Relaxed structures from a DFT study of Mg on Ga's site at the threading mixed (a+c) dislocation in GaN (P63mc)

They can include metastable forms and reference structures, such as a clean host or a free molecule. Learned potentials proposed many of the starting structures, and made any amorphous part.

The defect in the dipole's cell (Ga335MgN336, charge +1), relaxed in r2SCAN:
672
Lattice="19.2073 -19.3712 2.4399 18.9034 19.3712 -3.2153 0 0 10.3674" pbc="T T T"
N 16.953 11.997 -1.864
N 21.716 9.214 -1.759
N 20.171 11.984 -1.752
N 23.339 11.994 -1.785
N 15.473 14.852 -1.814
N 18.726 14.769 -1.663
N 21.921 14.762 -1.638
Ga 28.073 7.443 -1.458
Ga 13.678 10.164 -1.549
N 17.448 17.574 -1.459
Ga 15.298 7.29 -1.376
Ga 26.459 10.161 -1.352
N 20.626 17.537 -1.442
Ga 16.895 10.118 -1.27
Ga 15.338 12.949 -1.317
Ga 24.925 7.432 -1.16
Ga 23.304 10.161 -1.163
Ga 24.941 12.916 -1.179
Ga 18.552 7.351 -1.128
Ga 21.765 7.39 -1.062
Ga 20.118 10.133 -1.139
Ga 18.575 12.899 -1.127
Ga 21.776 12.908 -1.085
Ga 26.661 4.746 -1.046
Ga 17.156 15.699 -1.007
Ga 20.348 4.615 -0.892
Ga 23.535 4.652 -0.901
Ga 20.361 15.672 -0.943
Ga 35.372 0.972 -0.664
Ga 32.345 1.1 -0.663
Ga 28.597 2.098 -0.728
Ga 19.084 18.453 -0.728
Ga 19.146 1.824 -0.608
Ga 22.307 1.868 -0.605
Ga 25.466 1.921 -0.647
Ga 30.306 -0.485 -0.467
N 32.515 4.753 -0.504
Ga 21.06 -0.927 -0.281
Ga 24.219 -0.887 -0.298
Ga 27.358 -0.8 -0.304
N 7.076 4.643 -0.288
Ga 34.141 3.819 -0.196
Ga 12.852 0.54 -0.125
N 10.351 4.577 -0.115
N 8.859 7.398 -0.066
Ga 26.214 -3.631 0.037
Ga 9.882 0.844 0.028
Ga 3.57 0.921 0.037
Ga 6.732 0.915 0.032
N 31.314 -4.383 0.13
N 10.522 10.21 0.1
N 12.118 7.326 0.22
Ga 16.793 -3.798 0.314
Ga 29.493 -3.561 0.263
Mg 31.301 3.288 0.328
Ga 5.439 3.698 0.251
Ga 8.651 3.666 0.325
Ga 28.022 -6.378 0.364
N 13.715 4.411 0.404
Ga 7.206 6.47 0.446
N 13.722 10.181 0.424
N 28.026 7.412 0.477
Ga 11.925 3.576 0.556
Ga 10.426 6.414 0.638
N 15.332 7.284 0.597
N 26.421 10.165 0.591
N 15.374 12.971 0.65
Ga 31.276 -6.293 0.732
N 12.201 -4.769 0.719
N 16.919 10.123 0.695
Ga 15.398 -6.584 0.821
N 18.572 7.33 0.835
N 24.915 7.409 0.786
N 20.12 10.134 0.819
N 23.287 10.163 0.787
N 18.574 12.916 0.832
N 24.899 12.94 0.769
N 10.641 -7.436 0.883
N 17.137 4.505 0.939
N 29.831 4.617 0.903
N 26.631 4.679 0.889
N 21.772 7.373 0.892
Ga 12.081 9.205 0.868
N 21.753 12.926 0.868
N 33.47 -1.634 0.988
Ga 13.673 6.288 1.02
Ga 29.653 6.551 0.97
N 17.133 15.727 0.953
N 20.324 15.703 1.013
N 20.375 4.581 1.068
N 23.542 4.621 1.05
Ga 28.034 9.25 1.077
Ga 13.696 12.053 1.075
N 7.553 -7.392 1.245
Ga 13.845 -4.061 1.178
Ga 33.118 -3.532 1.243
N 28.608 1.96 1.214
Ga 15.278 9.173 1.193
N 19.039 18.492 1.225
Ga 12.275 -6.579 1.328
N 9.224 -4.664 1.265
N 35.34 1.034 1.298
N 32.177 1.428 1.278
N 25.494 1.874 1.313
N 16.017 1.635 1.36
N 19.174 1.78 1.351
N 22.338 1.834 1.352
Ga 16.955 6.4 1.414
Ga 26.521 6.528 1.378
Ga 18.513 9.2 1.413
Ga 24.886 9.249 1.366
Ga 16.936 11.98 1.351
Ga 23.343 11.993 1.449
Ga 15.453 14.797 1.396
Ga 10.698 -9.231 1.51
N 6.159 -4.609 1.496
N 30.295 -0.551 1.463
Ga 28.17 3.776 1.55
Ga 21.721 9.227 1.471
Ga 20.16 11.977 1.473
N 11.202 -1.982 1.561
N 27.374 -0.866 1.649
Ga 15.618 3.506 1.6
Ga 20.195 6.452 1.567
Ga 23.38 6.482 1.552
Ga 18.705 14.743 1.559
Ga 21.904 14.746 1.591
N 8.056 -1.848 1.679
N 14.766 -1.364 1.706
N 17.908 -1.058 1.729
N 21.087 -0.966 1.676
N 24.248 -0.925 1.657
Ga 35.145 -0.854 1.726
Ga 25.142 3.735 1.737
N 34.055 3.889 1.749
Ga 9.165 -6.5 1.782
Ga 10.829 -3.819 1.845
N 4.893 -1.832 1.753
N 12.835 0.57 1.804
Ga 18.818 3.652 1.76
Ga 22.004 3.699 1.796
Ga 17.43 17.531 1.767
Ga 20.602 17.512 1.785
Ga 32.118 -0.572 1.891
N 19.875 -3.752 2.022
N 23.035 -3.713 1.953
N 26.242 -3.679 1.999
N 3.589 0.944 1.992
N 6.754 0.942 1.986
N 9.896 0.884 1.979
Ga 27.116 1.003 2.049
N 23.064 -14.723 2.107
Ga 7.765 -3.706 2.132
Ga 17.674 0.828 2.113
Ga 20.806 0.909 2.096
Ga 23.96 0.947 2.078
Ga 30.251 1.348 2.062
Ga 33.851 2.028 2.089
N 30.719 4.095 2.127
N 19.892 -14.721 2.161
N 21.622 -11.98 2.25
N 24.823 -11.967 2.242
N 21.621 -6.489 2.185
N 24.816 -6.461 2.173
N 29.51 -3.562 2.208
N 5.46 3.722 2.209
N 16.775 -14.659 2.319
N 20.087 -9.248 2.342
N 23.265 -9.226 2.252
N 26.485 -9.196 2.318
N 28.057 -6.398 2.33
N 16.771 -3.883 2.251
Ga 4.63 -3.691 2.251
Ga 14.655 0.577 2.253
N 8.681 3.702 2.288
N 18.462 -11.969 2.396
N 18.469 -6.541 2.362
Ga 19.556 -1.887 2.446
Ga 22.715 -1.844 2.399
Ga 25.873 -1.806 2.403
Ga 29.036 -1.689 2.391
Ga 12.88 -1.401 2.405
Ga 9.705 -1.001 2.382
Ga 6.519 -0.928 2.445
N 7.229 6.491 2.406
Ga 19.618 -18.452 2.502
Ga 16.393 -2.036 2.534
Ga 3.346 -0.922 2.478
N 11.958 3.598 2.514
N 16.923 -9.262 2.595
Ga 32.493 4.755 2.617
N 10.462 6.433 2.604
Ga 21.47 -15.681 2.702
N 15.299 -11.947 2.697
N 31.341 -6.289 2.71
Ga 21.491 -4.626 2.691
Ga 24.666 -4.59 2.676
Ga 11.563 1.701 2.713
Ga 8.384 1.82 2.719
Ga 2.042 1.85 2.714
Ga 5.21 1.853 2.7
Ga 18.327 -15.671 2.797
Ga 23.216 -12.906 2.837
Ga 23.234 -7.374 2.84
N 15.335 -6.56 2.76
Ga 27.923 -4.504 2.809
N 12.116 9.2 2.841
Ga 20.051 -12.917 2.912
Ga 21.69 -10.154 2.922
Ga 24.87 -10.126 2.904
Ga 20.084 -7.412 2.94
Ga 26.44 -7.329 2.902
Ga 18.387 -4.687 2.854
Ga 7.094 4.616 2.933
N 29.514 6.622 2.904
Ga 28.082 -10.113 3.035
N 13.775 -9.241 2.994
N 13.725 -3.78 2.996
N 13.735 6.3 2.998
N 27.957 9.265 3.019
N 13.717 12.066 3.049
Ga 16.916 -12.879 3.119
Ga 18.543 -10.163 3.092
Ga 29.677 -7.274 3.144
Ga 10.357 4.533 3.097
Ga 8.847 7.38 3.15
N 12.173 -11.906 3.184
Ga 16.962 -7.445 3.22
N 33.112 -3.523 3.197
N 15.308 9.172 3.165
N 12.209 -6.527 3.267
Ga 15.316 -4.721 3.322
N 26.449 6.491 3.323
N 24.851 9.235 3.313
Ga 10.487 10.193 3.312
N 16.955 11.993 3.318
Ga 15.398 -10.159 3.415
N 10.634 -9.211 3.448
Ga 31.364 -4.431 3.368
N 16.981 6.38 3.38
Ga 12.078 7.298 3.43
N 18.526 9.195 3.374
N 21.712 9.215 3.424
N 20.171 11.984 3.431
N 23.337 11.996 3.399
N 15.478 14.839 3.367
Ga 13.783 -12.87 3.508
N 15.544 3.521 3.534
N 28.07 3.741 3.464
N 20.184 6.427 3.524
N 23.34 6.449 3.503
N 18.727 14.766 3.521
N 21.921 14.762 3.546
Ga 13.757 4.42 3.643
Ga 29.599 4.848 3.585
Ga 13.677 10.162 3.635
Ga 13.836 -7.445 3.658
N 9.103 -6.464 3.724
N 35.1 -0.817 3.676
N 18.773 3.622 3.718
N 25.07 3.685 3.685
Ga 28.017 7.499 3.737
N 20.628 17.534 3.741
N 17.45 17.566 3.726
N 10.733 -3.737 3.781
N 32.073 -0.55 3.819
N 21.952 3.656 3.751
Ga 15.296 7.289 3.807
Ga 26.443 10.181 3.831
Ga 12.264 -10.118 3.859
Ga 16.894 10.116 3.913
Ga 15.341 12.942 3.865
Ga 12.348 -4.725 3.965
N 20.759 0.861 4.05
N 23.914 0.897 4.033
N 27.1 0.979 4.007
N 30.308 1.439 3.989
N 33.844 2.081 4.026
Ga 24.906 7.434 4.021
Ga 20.115 10.134 4.045
Ga 23.297 10.164 4.021
Ga 24.936 12.923 4.004
Ga 10.707 -7.416 4.128
N 7.699 -3.659 4.078
N 17.627 0.789 4.063
Ga 26.596 4.729 4.148
Ga 18.548 7.351 4.055
Ga 21.756 7.391 4.121
Ga 18.575 12.897 4.056
Ga 21.774 12.909 4.098
N 4.579 -3.655 4.202
Ga 33.46 -1.731 4.207
N 14.62 0.55 4.186
Ga 17.086 4.556 4.152
Ga 17.155 15.694 4.175
Ga 20.36 15.671 4.24
N 28.986 -1.732 4.339
N 12.827 -1.327 4.341
N 9.646 -0.95 4.341
Ga 20.336 4.615 4.292
Ga 23.503 4.652 4.286
N 19.509 -1.939 4.401
N 22.67 -1.892 4.353
N 25.836 -1.848 4.357
N 3.295 -0.883 4.432
N 6.461 -0.883 4.4
N 19.622 -18.418 4.458
Ga 7.582 -7.392 4.483
Ga 9.253 -4.689 4.508
N 16.393 -2.111 4.484
Ga 35.348 0.971 4.523
Ga 25.456 1.915 4.537
Ga 28.58 2.117 4.478
Ga 19.085 18.45 4.454
N 21.445 -4.664 4.643
N 24.645 -4.619 4.636
Ga 32.233 1.254 4.577
Ga 15.99 1.712 4.582
Ga 19.144 1.823 4.575
Ga 22.302 1.866 4.579
N 32.474 4.734 4.605
N 21.475 -15.657 4.656
N 18.301 -15.635 4.748
Ga 6.154 -4.624 4.73
Ga 30.306 -0.472 4.732
N 11.501 1.784 4.671
N 1.995 1.888 4.666
N 5.166 1.892 4.654
N 8.344 1.868 4.676
N 23.225 -12.889 4.791
N 23.218 -7.387 4.795
N 18.315 -4.74 4.799
N 27.926 -4.539 4.78
Ga 11.149 -2.069 4.794
N 20.042 -12.901 4.861
N 21.678 -10.151 4.873
N 24.878 -10.12 4.862
N 20.044 -7.43 4.887
N 26.449 -7.339 4.866
Ga 8.025 -1.881 4.906
Ga 14.738 -1.282 4.943
Ga 21.059 -0.928 4.903
Ga 24.218 -0.892 4.886
Ga 27.355 -0.811 4.881
Ga 34.126 3.806 4.933
N 7.075 4.643 4.895
N 18.511 -10.161 5.036
N 28.108 -10.11 5.001
Ga 4.867 -1.854 4.98
Ga 17.886 -0.996 4.95
N 16.888 -12.854 5.062
N 29.715 -7.286 5.117
Ga 12.851 0.539 5.058
N 10.351 4.577 5.069
N 8.859 7.399 5.117
Ga 18.09 -17.499 5.212
N 16.899 -7.467 5.162
Ga 23.01 -3.681 5.18
Ga 26.212 -3.636 5.223
Ga 9.881 0.843 5.211
Ga 3.568 0.92 5.22
Ga 6.731 0.914 5.215
Ga 23.095 -14.75 5.336
N 15.203 -4.806 5.258
N 31.316 -4.39 5.316
Ga 19.862 -3.712 5.254
N 10.522 10.212 5.284
Ga 19.929 -14.753 5.395
N 15.352 -10.149 5.357
Ga 21.621 -6.464 5.417
Ga 24.799 -6.435 5.4
Ga 29.495 -3.557 5.447
Ga 5.439 3.698 5.434
N 12.118 7.327 5.404
N 13.728 -12.777 5.461
Ga 21.651 -11.992 5.482
Ga 24.833 -11.977 5.468
Ga 23.271 -9.217 5.482
Ga 26.472 -9.192 5.54
Ga 28.022 -6.379 5.549
Ga 16.794 -3.797 5.497
Ga 8.651 3.666 5.509
N 29.55 4.831 5.517
Ga 16.805 -14.695 5.566
Ga 18.511 -11.988 5.632
Ga 20.114 -9.24 5.578
N 13.765 -7.466 5.597
Ga 18.494 -6.51 5.603
N 13.713 4.411 5.587
Ga 7.206 6.47 5.63
N 13.722 10.181 5.608
Ga 11.925 3.577 5.74
N 27.985 7.483 5.677
N 12.194 -10.103 5.799
Ga 16.98 -9.265 5.835
Ga 31.193 4.057 5.811
Ga 10.426 6.414 5.821
N 15.331 7.283 5.78
N 26.408 10.188 5.777
N 15.377 12.963 5.833
Ga 15.382 -11.965 5.934
Ga 31.275 -6.297 5.916
N 12.202 -4.764 5.903
N 16.919 10.121 5.879
Ga 15.399 -6.58 6.004
N 18.57 7.33 6.019
N 24.898 7.421 5.967
N 20.118 10.134 6.002
N 23.281 10.168 5.971
N 18.574 12.915 6.016
N 24.894 12.949 5.953
N 10.638 -7.423 6.067
N 17.136 4.505 6.123
N 26.612 4.699 6.096
Ga 29.626 6.642 6.092
N 21.767 7.375 6.076
Ga 12.08 9.205 6.052
N 21.75 12.929 6.052
N 17.134 15.723 6.137
Ga 13.845 -9.253 6.234
N 33.471 -1.668 6.169
N 23.534 4.625 6.238
Ga 13.672 6.288 6.203
N 20.324 15.704 6.197
N 20.372 4.582 6.253
Ga 28.022 9.295 6.276
Ga 13.696 12.052 6.259
Ga 12.263 -11.88 6.442
N 7.546 -7.379 6.426
N 9.223 -4.659 6.449
Ga 13.846 -4.056 6.361
Ga 33.12 -3.553 6.416
N 28.652 2.059 6.435
Ga 15.277 9.172 6.377
N 19.039 18.492 6.408
Ga 12.275 -6.574 6.511
N 35.37 1.019 6.479
N 32.265 1.313 6.507
N 16.017 1.634 6.543
N 19.175 1.78 6.534
N 22.34 1.836 6.536
N 25.501 1.883 6.493
Ga 16.937 11.977 6.536
Ga 16.954 6.4 6.598
Ga 26.505 6.555 6.559
Ga 18.512 9.199 6.597
Ga 24.879 9.258 6.55
Ga 23.34 11.996 6.633
Ga 15.459 14.785 6.58
Ga 10.685 -9.218 6.687
N 6.157 -4.604 6.678
N 11.202 -1.98 6.744
N 30.277 -0.473 6.657
Ga 28.221 3.886 6.697
Ga 23.374 6.486 6.739
Ga 21.718 9.228 6.655
Ga 20.159 11.977 6.657
Ga 18.707 14.742 6.742
N 24.248 -0.921 6.84
N 27.372 -0.841 6.826
Ga 15.619 3.505 6.785
Ga 20.193 6.452 6.752
Ga 21.904 14.748 6.775
N 4.894 -1.831 6.936
N 8.056 -1.846 6.863
N 14.767 -1.364 6.889
N 17.909 -1.058 6.912
N 21.087 -0.965 6.859
Ga 35.142 -0.861 6.904
Ga 18.817 3.652 6.945
Ga 25.14 3.74 6.92
N 34.14 3.875 6.876
Ga 17.432 17.529 6.948
Ga 9.16 -6.493 6.965
Ga 10.829 -3.817 7.029
Ga 32.106 -0.598 7.043
N 12.835 0.57 6.988
Ga 22.002 3.7 6.981
Ga 20.602 17.512 6.968
N 23.036 -3.71 7.137
N 18.045 -17.457 7.163
N 19.877 -3.751 7.206
N 26.245 -3.667 7.184
N 3.594 0.943 7.175
N 6.756 0.942 7.169
N 9.897 0.885 7.163
Ga 27.156 1.039 7.205
Ga 33.882 2.025 7.249
N 19.888 -14.721 7.343
N 23.062 -14.724 7.29
Ga 7.764 -3.703 7.316
Ga 17.675 0.828 7.297
Ga 20.809 0.909 7.279
Ga 23.971 0.951 7.259
Ga 30.411 1.551 7.269
N 21.623 -11.98 7.433
N 24.824 -11.966 7.426
N 23.266 -9.224 7.436
N 21.623 -6.487 7.368
N 24.818 -6.456 7.358
N 16.773 -3.881 7.434
Ga 4.629 -3.688 7.434
N 29.513 -3.537 7.389
Ga 14.656 0.577 7.437
N 5.465 3.723 7.392
N 16.767 -14.652 7.503
N 20.088 -9.247 7.525
N 26.486 -9.193 7.502
N 18.471 -6.54 7.546
N 28.06 -6.389 7.514
N 8.683 3.702 7.472
N 18.465 -11.968 7.577
Ga 19.557 -1.886 7.63
Ga 22.717 -1.841 7.582
Ga 25.879 -1.789 7.584
Ga 29.045 -1.648 7.557
Ga 12.88 -1.4 7.589
Ga 9.705 -0.999 7.566
Ga 6.519 -0.927 7.628
N 31.135 3.685 7.627
N 7.23 6.491 7.59
Ga 19.61 -18.451 7.684
Ga 16.394 -2.035 7.717
Ga 3.346 -0.922 7.661
N 11.959 3.598 7.698
N 16.928 -9.26 7.778
N 10.463 6.434 7.788
Ga 21.467 -15.681 7.884
N 15.316 -11.946 7.88
N 15.34 -6.555 7.943
N 31.341 -6.289 7.894
Ga 21.492 -4.624 7.875
Ga 24.669 -4.584 7.858
Ga 11.564 1.701 7.897
Ga 2.049 1.849 7.896
Ga 8.385 1.82 7.903
Ga 5.213 1.853 7.883
Ga 18.321 -15.671 7.977
Ga 23.217 -12.906 8.02
Ga 23.236 -7.372 8.024
Ga 18.388 -4.686 8.038
Ga 27.93 -4.489 7.989
Ga 32.734 4.692 7.972
N 12.117 9.201 8.024
Ga 20.054 -12.918 8.094
Ga 21.692 -10.154 8.106
Ga 24.872 -10.124 8.088
Ga 20.086 -7.412 8.124
Ga 26.442 -7.324 8.085
Ga 7.097 4.616 8.117
N 29.584 6.521 8.051
Ga 28.082 -10.112 8.218
N 13.786 -9.23 8.175
N 13.727 -3.776 8.18
N 13.737 6.3 8.182
N 27.983 9.23 8.215
N 13.717 12.07 8.232
Ga 16.928 -12.882 8.308
Ga 18.546 -10.163 8.275
Ga 29.677 -7.272 8.328
Ga 10.358 4.533 8.281
Ga 8.848 7.381 8.334
N 15.309 9.173 8.349
N 12.202 -11.872 8.38
Ga 16.965 -7.443 8.403
N 33.123 -3.546 8.377
N 12.213 -6.522 8.451
Ga 15.319 -4.718 8.505
Ga 31.364 -4.429 8.55
N 26.47 6.496 8.498
N 24.858 9.231 8.496
Ga 10.488 10.195 8.496
Ga 15.405 -10.15 8.598
N 10.634 -9.199 8.63
N 16.984 6.38 8.564
Ga 12.079 7.299 8.614
N 18.528 9.196 8.559
Ga 13.812 -12.824 8.688
N 15.548 3.521 8.719
N 28.266 3.85 8.729
Ga 29.91 4.752 8.655
N 20.19 6.427 8.709
N 23.355 6.45 8.689
Ga 13.842 -7.436 8.841
Ga 13.76 4.42 8.827
N 9.102 -6.458 8.909
N 35.097 -0.823 8.859
N 18.782 3.623 8.903
N 21.973 3.66 8.936
N 25.129 3.694 8.867
Ga 12.274 -10.085 9.046
N 10.734 -3.735 8.965
N 32.06 -0.639 8.989
Ga 12.35 -4.721 9.148
N 17.629 0.79 9.247
N 20.763 0.863 9.233
N 23.923 0.906 9.216
N 27.108 1.003 9.164
N 30.375 1.452 9.245
N 33.872 2.08 9.204
Ga 10.709 -7.405 9.311
N 7.698 -3.656 9.262
Ga 17.091 4.556 9.336
N 4.577 -3.651 9.386
Ga 33.476 -1.778 9.379
N 14.621 0.55 9.369
N 22.672 -1.888 9.536
N 25.839 -1.836 9.54
N 28.974 -1.722 9.511
N 12.827 -1.325 9.525
N 9.646 -0.949 9.525
N 19.635 -18.424 9.639
N 19.51 -1.938 9.584
N 3.294 -0.881 9.616
N 6.461 -0.882 9.584
Ga 7.576 -7.377 9.67
Ga 9.254 -4.684 9.693
N 16.393 -2.112 9.668
N 21.489 -15.659 9.838
N 21.446 -4.662 9.827
N 24.647 -4.614 9.818
Ga 15.991 1.712 9.766
N 1.999 1.889 9.849
N 5.168 1.893 9.838
N 18.339 -15.644 9.926
Ga 6.152 -4.618 9.915
N 11.502 1.784 9.855
N 8.345 1.868 9.86
N 20.049 -12.9 10.044
N 23.228 -12.889 9.975
N 24.88 -10.119 10.046
N 23.219 -7.384 9.979
N 26.449 -7.337 10.049
N 18.314 -4.74 9.983
N 27.926 -4.536 9.961
Ga 11.149 -2.067 9.978
N 21.68 -10.149 10.057
N 20.044 -7.429 10.071
Ga 8.025 -1.879 10.09
Ga 14.738 -1.282 10.127
Ga 17.886 -0.997 10.134
N 16.904 -12.858 10.249
N 18.513 -10.16 10.22
N 28.108 -10.109 10.185
Ga 4.866 -1.852 10.164
N 16.898 -7.471 10.346
N 29.716 -7.283 10.301
Ga 18.107 -17.505 10.39
N 15.202 -4.809 10.442
Ga 19.862 -3.712 10.438
Ga 23.01 -3.679 10.364
Ga 23.102 -14.749 10.519
N 15.352 -10.16 10.539
Ga 19.949 -14.754 10.578
N 13.755 -12.85 10.627
Ga 21.621 -6.463 10.601
Ga 24.799 -6.432 10.583
Ga 16.854 -14.705 10.737
Ga 21.655 -11.99 10.666
Ga 24.835 -11.976 10.651
Ga 23.272 -9.215 10.665
Ga 26.472 -9.191 10.723
Ga 18.52 -11.985 10.819
Ga 20.115 -9.239 10.762
N 13.764 -7.474 10.781
Ga 18.493 -6.512 10.787
N 12.205 -10.127 10.984
Ga 16.98 -9.269 11.02
Ga 15.392 -11.975 11.122
Ga 13.85 -9.26 11.423
Ga 12.305 -11.91 11.613
N 18.058 -17.457 12.344
